Relaxed structures: Fm-3m BaF2(110) on Fm-3m RbH(110)

1 cell of BaF2(110) on 1 of RbH(110), with [1-10] along [1-10]; the film is strained by −3.2% and −3.2% in the plane and +3.0% along its normal. The learned potential PET-MAD placed the film on the substrate, for up to three pairs of terminations. DFT then relaxed up to 6 Å on each side of the interface, with the rest of the substrate held and the rest of the film rigid, and the same atoms of each slab alone.

The interface (9 Ba, 18 F, 9 H and 9 Rb atoms), relaxed in r2SCAN+rVV10:
45
Lattice="4.2148 0 0 0 5.9607 0 0 0 50.4" pbc="T T F"
Rb 4.213 5.96 6.684
H 0.003 2.979 6.858
H 2.1 5.958 8.663
Rb 2.116 2.987 8.779
H 4.214 2.976 10.933
Rb 4.199 5.96 10.859
H 2.107 0 12.974
Rb 2.107 2.98 12.974
Rb 0 0 15.082
H 0 2.98 15.082
H 2.107 0 17.189
Rb 2.107 2.98 17.189
H 0.039 2.979 19.238
Rb 4.189 5.957 19.285
Rb 2.205 2.982 21.327
H 1.966 5.96 21.434
H 0.197 2.979 23.261
Rb 3.849 0.002 23.519
F 2.944 1.446 25.772
Ba 0.849 2.98 25.836
F 2.943 4.514 25.772
F 0.818 1.535 28.032
F 0.818 4.424 28.032
Ba 2.926 5.96 28.003
F 2.924 1.442 30.27
Ba 0.816 2.979 30.283
F 2.924 4.517 30.271
F 0.816 1.529 32.522
F 0.818 4.427 32.523
Ba 2.924 5.958 32.522
F 2.925 1.447 34.764
Ba 0.816 2.978 34.764
F 2.923 4.509 34.763
F 0.816 1.529 37.004
F 0.818 4.427 37.005
Ba 2.924 5.958 37.005
Ba 0.815 2.978 39.239
F 2.924 1.437 39.264
F 2.923 4.518 39.264
F 0.814 1.545 41.493
F 0.816 4.411 41.492
Ba 2.921 5.958 41.554
Ba 0.815 2.976 43.631
F 2.925 1.525 43.714
F 2.923 4.423 43.703

The strained slab of Fm-3m BaF2(110) alone (9 Ba and 18 F atoms), relaxed in r2SCAN+rVV10:
27
Lattice="4.2148 0 0 0 5.9607 0 0 0 32" pbc="T T F"
F 2.922 1.527 7.049
Ba 0.813 2.977 7.13
F 2.92 4.423 7.058
Ba 2.918 5.958 9.211
F 0.812 1.544 9.272
F 0.813 4.411 9.272
F 2.921 1.437 11.501
Ba 0.812 2.977 11.526
F 2.92 4.517 11.502
F 0.812 1.526 13.759
F 0.814 4.425 13.76
Ba 2.92 5.956 13.759
F 2.922 1.445 16.001
Ba 0.813 2.976 16.001
F 2.92 4.507 16
F 0.812 1.526 18.242
F 0.814 4.425 18.242
Ba 2.92 5.956 18.242
F 2.921 1.435 20.501
Ba 0.811 2.975 20.476
F 2.92 4.516 20.501
F 0.811 1.543 22.73
F 0.812 4.409 22.729
Ba 2.917 5.956 22.791
Ba 0.812 2.974 24.868
F 2.92 4.421 24.94
F 2.921 1.523 24.951
